Relaxed structures: Fm-3m NaF(100) on Immm CsS(101)

11 cells of NaF(100) on 3 of CsS(101), with [013] along [010]; the film is strained by +3.0% and −3.6% in the plane and +0.3% along its normal. The learned potential PET-MAD placed the film on the substrate, for up to three pairs of terminations. DFT then relaxed up to 6 Å on each side of the interface, with the rest of the substrate held and the rest of the film rigid, and the same atoms of each slab alone.

The interface (30 Cs, 88 F, 88 Na and 30 S atoms), relaxed in r2SCAN+rVV10:
236
Lattice="4.2618 5.9651 0 -14.6544 5.9651 0 0 0 51.84" pbc="T T F"
Cs -6.674 4.771 6.748
Cs -0.369 4.771 6.748
Cs -8.718 10.736 6.748
S -4.838 2.15 7.867
S 1.467 2.15 7.867
S -3.601 3.867 7.852
S 2.705 3.867 7.852
S -6.882 8.115 7.867
S -5.644 9.832 7.852
Cs -1.696 1.216 9.02
Cs -10.045 7.181 9.02
Cs -3.74 7.181 9.02
Cs -4.605 3.295 11.115
Cs 1.7 3.295 11.115
Cs -6.649 9.26 11.115
S -1.478 2.35 12.298
S -11.051 6.602 12.298
S -4.746 6.602 12.298
S 1.56 6.602 12.298
S -9.827 8.315 12.298
S -3.522 8.315 12.298
Cs -7.921 5.659 13.473
Cs -1.615 5.659 13.473
Cs -9.964 11.624 13.473
Cs -2.521 1.801 15.567
Cs -10.87 7.766 15.567
Cs -4.564 7.766 15.567
S 0.61 0.858 16.742
S -8.963 5.11 16.742
S -2.658 5.11 16.742
S 3.648 5.11 16.742
S -7.739 6.823 16.742
S -1.434 6.823 16.742
Cs -5.832 4.167 17.917
Cs 0.473 4.167 17.917
Cs -7.876 10.132 17.917
Cs -0.432 0.309 20.01
Cs -8.781 6.274 20.01
Cs -2.476 6.274 20.01
S -6.875 3.618 21.186
S -0.569 3.618 21.186
S -11.956 5.331 21.186
S -5.651 5.331 21.186
S 0.655 5.331 21.186
S -8.918 9.583 21.186
Cs -3.718 2.68 22.299
Cs -12.091 8.622 22.28
Cs -5.773 8.642 22.358
Cs -6.579 4.709 24.496
Cs -0.287 4.707 24.483
Cs -8.599 10.696 24.489
S -11.728 9.771 25.447
S -4.651 1.993 25.493
S -6.668 7.98 25.634
S -3.497 3.747 25.664
S -13.003 8.11 25.659
S -5.526 9.747 25.704
Cs -1.476 1.112 26.283
Cs -9.863 7.05 26.287
Cs -3.518 7.083 26.374
Na -4.14 3.418 28.688
Na -12.715 8.32 28.738
Na -6.603 7.253 28.831
Na -10.239 4.412 28.861
F -8.457 5.896 28.937
F -11.424 6.41 28.929
F 0.066 0.961 28.963
F -2.857 1.501 28.963
Na -7.203 3.989 29.038
F 0.713 4.258 29.032
F -5.367 5.339 28.971
Na -0.479 6.174 28.986
F -1.779 8.011 29.007
F -4.704 8.499 29.037
Na -9.03 11.02 29.031
Na -1.093 2.95 29.124
F -2.309 4.828 29.051
Na 2.558 5.488 29.147
F -7.851 9.118 29.059
F -10.844 9.631 29.099
Na -3.556 6.618 29.33
Na -9.636 7.8 29.272
Na 0.14 0.988 31.307
Na -2.932 1.536 31.301
F -4.14 3.427 31.278
F -7.208 3.961 31.315
Na 0.739 4.225 31.325
F -10.241 4.514 31.274
Na -5.383 5.3 31.31
Na -8.416 5.854 31.304
F -0.488 6.137 31.302
Na -11.481 6.398 31.289
F -6.595 7.205 31.276
Na -1.692 8.051 31.32
F -12.698 8.291 31.279
Na -4.783 8.575 31.329
Na -7.791 9.123 31.329
F -9.044 11.016 31.317
F -1.092 2.875 31.351
Na -2.316 4.764 31.353
F 2.562 5.596 31.36
F -9.639 7.75 31.421
Na -10.88 9.648 31.364
F -3.54 6.672 31.453
F 0.134 0.98 33.617
F -2.926 1.526 33.613
Na -1.091 2.872 33.631
Na -4.143 3.424 33.609
Na -7.2 3.958 33.62
F 0.737 4.231 33.616
Na -10.247 4.514 33.608
F -2.311 4.771 33.632
F -5.374 5.312 33.617
Na 2.562 5.596 33.63
F -8.416 5.855 33.616
Na -0.488 6.134 33.611
F -11.476 6.399 33.611
Na -6.592 7.211 33.603
Na -9.641 7.753 33.649
F -1.705 8.036 33.62
Na -12.695 8.295 33.606
F -4.773 8.578 33.621
F -7.807 9.118 33.617
F -10.87 9.657 33.634
Na -9.039 11.012 33.618
Na -3.541 6.676 33.66
Na 0.131 0.98 35.912
Na -2.921 1.522 35.912
F -1.093 2.878 35.912
F -4.145 3.42 35.912
F -7.196 3.962 35.912
Na 0.736 4.233 35.912
F -10.248 4.504 35.912
Na -2.316 4.776 35.912
Na -5.368 5.318 35.912
F 2.564 5.589 35.912
Na -8.42 5.86 35.912
F -0.488 6.131 35.912
Na -11.472 6.402 35.912
F -3.54 6.673 35.912
F -6.591 7.216 35.912
F -9.643 7.758 35.912
Na -1.711 8.029 35.912
F -12.695 8.3 35.912
Na -4.763 8.572 35.912
Na -7.815 9.114 35.912
Na -10.867 9.656 35.912
F -9.038 11.012 35.912
F 0.131 0.98 38.192
F -2.921 1.522 38.192
Na -1.093 2.878 38.192
Na -4.145 3.42 38.192
Na -7.196 3.962 38.192
F 0.736 4.233 38.192
Na -10.248 4.504 38.192
F -2.316 4.776 38.192
F -5.368 5.318 38.192
Na 2.564 5.589 38.192
F -8.42 5.86 38.192
Na -0.488 6.131 38.192
F -11.472 6.402 38.192
Na -3.54 6.673 38.192
Na -6.591 7.216 38.192
Na -9.643 7.758 38.192
F -1.711 8.029 38.192
Na -12.695 8.3 38.192
F -4.763 8.572 38.192
F -7.815 9.114 38.192
F -10.867 9.656 38.192
Na -9.038 11.012 38.192
Na 0.131 0.98 40.471
Na -2.921 1.522 40.471
F -1.093 2.878 40.471
F -4.145 3.42 40.471
F -7.196 3.962 40.471
Na 0.736 4.233 40.471
F -10.248 4.504 40.471
Na -2.316 4.776 40.471
Na -5.368 5.318 40.471
F 2.564 5.589 40.471
Na -8.42 5.86 40.471
F -0.488 6.131 40.471
Na -11.472 6.402 40.471
F -3.54 6.673 40.471
F -6.591 7.216 40.471
F -9.643 7.758 40.471
Na -1.711 8.029 40.471
F -12.695 8.3 40.471
Na -4.763 8.572 40.471
Na -7.815 9.114 40.471
Na -10.867 9.656 40.471
F -9.038 11.012 40.471
F 0.138 0.982 42.76
F -2.914 1.524 42.76
Na -1.087 2.88 42.767
Na -4.139 3.422 42.767
Na -7.191 3.965 42.767
F 0.743 4.236 42.76
Na -10.242 4.507 42.767
F -2.309 4.778 42.76
F -5.361 5.32 42.76
Na 2.57 5.591 42.767
F -8.413 5.863 42.76
Na -0.482 6.134 42.767
F -11.465 6.405 42.76
Na -3.534 6.676 42.767
Na -6.586 7.218 42.767
Na -9.638 7.761 42.767
F -1.704 8.032 42.76
Na -12.689 8.303 42.767
F -4.756 8.574 42.76
F -7.808 9.116 42.76
F -10.86 9.659 42.76
Na -9.033 11.014 42.767
Na 0.13 0.977 45.042
Na -2.921 1.519 45.042
Na 0.735 4.23 45.042
Na -2.316 4.773 45.042
Na -5.368 5.315 45.042
Na -8.42 5.857 45.042
Na -11.472 6.399 45.042
Na -1.712 8.026 45.042
Na -4.763 8.569 45.042
Na -7.815 9.111 45.042
Na -10.867 9.653 45.042
F -1.092 2.875 45.078
F -4.144 3.418 45.078
F -7.196 3.96 45.078
F -10.248 4.502 45.078
F 2.565 5.587 45.078
F -0.487 6.129 45.078
F -3.539 6.671 45.078
F -6.591 7.214 45.078
F -9.643 7.756 45.078
F -12.695 8.298 45.078
F -9.038 11.01 45.078

The strained slab of Fm-3m NaF(100) alone (88 F and 88 Na atoms), relaxed in r2SCAN+rVV10:
176
Lattice="4.2618 5.9651 0 -14.6544 5.9651 0 0 0 30.24" pbc="T T F"
F 0.134 0.977 7.104
F -2.918 1.52 7.104
Na -1.089 2.874 7.123
Na -4.141 3.418 7.122
Na -7.194 3.959 7.122
F 0.739 4.231 7.104
Na -10.245 4.504 7.122
F -2.313 4.773 7.105
F -5.365 5.316 7.105
Na 2.568 5.588 7.121
F -8.417 5.858 7.104
Na -0.485 6.128 7.118
F -11.468 6.401 7.104
Na -3.536 6.672 7.125
Na -6.588 7.213 7.118
Na -9.64 7.755 7.125
F -1.708 8.027 7.105
Na -12.692 8.298 7.121
F -4.76 8.569 7.105
F -7.811 9.112 7.105
F -10.863 9.654 7.105
Na -9.035 11.009 7.12
Na 0.135 0.979 9.402
Na -2.919 1.521 9.402
F -1.089 2.877 9.406
F -4.141 3.419 9.405
F -7.193 3.961 9.406
Na 0.739 4.233 9.4
F -10.245 4.504 9.406
Na -2.313 4.775 9.401
Na -5.365 5.318 9.4
F 2.568 5.589 9.406
Na -8.416 5.859 9.403
F -0.484 6.131 9.405
Na -11.469 6.402 9.401
F -3.536 6.673 9.406
F -6.588 7.215 9.405
F -9.64 7.757 9.406
Na -1.707 8.028 9.402
F -12.692 8.3 9.405
Na -4.761 8.571 9.402
Na -7.811 9.113 9.4
Na -10.864 9.655 9.401
F -9.035 11.011 9.405
F 0.135 0.98 11.697
F -2.917 1.523 11.696
Na -1.089 2.878 11.698
Na -4.141 3.421 11.696
Na -7.192 3.963 11.697
F 0.74 4.234 11.696
Na -10.245 4.505 11.696
F -2.312 4.776 11.696
F -5.364 5.319 11.696
Na 2.568 5.59 11.697
F -8.416 5.861 11.696
Na -0.484 6.131 11.695
F -11.467 6.403 11.696
Na -3.536 6.674 11.698
Na -6.588 7.216 11.695
Na -9.64 7.759 11.698
F -1.707 8.03 11.696
Na -12.692 8.301 11.696
F -4.759 8.572 11.696
F -7.81 9.114 11.696
F -10.863 9.657 11.696
Na -9.034 11.012 11.696
Na 0.136 0.982 13.987
Na -2.916 1.524 13.987
F -1.087 2.88 13.987
F -4.139 3.422 13.987
F -7.191 3.964 13.987
Na 0.741 4.235 13.987
F -10.243 4.506 13.987
Na -2.311 4.777 13.987
Na -5.363 5.32 13.987
F 2.569 5.591 13.987
Na -8.415 5.862 13.987
F -0.482 6.133 13.987
Na -11.466 6.404 13.987
F -3.534 6.676 13.987
F -6.586 7.218 13.987
F -9.638 7.76 13.987
Na -1.706 8.031 13.987
F -12.69 8.302 13.987
Na -4.758 8.573 13.987
Na -7.81 9.116 13.987
Na -10.862 9.658 13.987
F -9.033 11.014 13.987
F 0.136 0.982 16.267
F -2.916 1.524 16.267
Na -1.087 2.88 16.267
Na -4.139 3.422 16.267
Na -7.191 3.964 16.267
F 0.741 4.235 16.267
Na -10.243 4.506 16.267
F -2.311 4.777 16.267
F -5.363 5.32 16.267
Na 2.569 5.591 16.267
F -8.415 5.862 16.267
Na -0.482 6.133 16.267
F -11.466 6.404 16.267
Na -3.534 6.676 16.267
Na -6.586 7.218 16.267
Na -9.638 7.76 16.267
F -1.706 8.031 16.267
Na -12.69 8.302 16.267
F -4.758 8.573 16.267
F -7.81 9.116 16.267
F -10.862 9.658 16.267
Na -9.033 11.014 16.267
Na 0.136 0.982 18.546
Na -2.916 1.524 18.546
F -1.087 2.88 18.546
F -4.139 3.422 18.546
F -7.191 3.964 18.546
Na 0.741 4.235 18.546
F -10.243 4.506 18.546
Na -2.311 4.777 18.546
Na -5.363 5.32 18.546
F 2.569 5.591 18.546
Na -8.415 5.862 18.546
F -0.482 6.133 18.546
Na -11.466 6.404 18.546
F -3.534 6.676 18.546
F -6.586 7.218 18.546
F -9.638 7.76 18.546
Na -1.706 8.031 18.546
F -12.69 8.302 18.546
Na -4.758 8.573 18.546
Na -7.81 9.116 18.546
Na -10.862 9.658 18.546
F -9.033 11.014 18.546
F 0.143 0.984 20.835
F -2.909 1.526 20.835
Na -1.082 2.882 20.841
Na -4.133 3.424 20.841
Na -7.185 3.967 20.841
F 0.748 4.238 20.835
Na -10.237 4.509 20.841
F -2.304 4.78 20.835
F -5.356 5.322 20.835
Na 2.575 5.593 20.841
F -8.408 5.865 20.835
Na -0.477 6.136 20.841
F -11.46 6.407 20.835
Na -3.528 6.678 20.841
Na -6.58 7.22 20.841
Na -9.632 7.763 20.841
F -1.699 8.034 20.835
Na -12.684 8.305 20.841
F -4.751 8.576 20.835
F -7.803 9.118 20.835
F -10.855 9.661 20.835
Na -9.027 11.016 20.841
Na 0.136 0.979 23.117
Na -2.916 1.521 23.117
Na 0.741 4.232 23.117
Na -2.311 4.775 23.117
Na -5.363 5.317 23.117
Na -8.415 5.859 23.117
Na -11.467 6.401 23.117
Na -1.706 8.028 23.117
Na -4.758 8.57 23.117
Na -7.81 9.113 23.117
Na -10.862 9.655 23.117
F -1.087 2.877 23.153
F -4.139 3.42 23.153
F -7.191 3.962 23.153
F -10.243 4.504 23.153
F 2.57 5.589 23.153
F -0.482 6.131 23.153
F -3.534 6.673 23.153
F -6.586 7.216 23.153
F -9.638 7.758 23.153
F -12.689 8.3 23.153
F -9.033 11.012 23.153
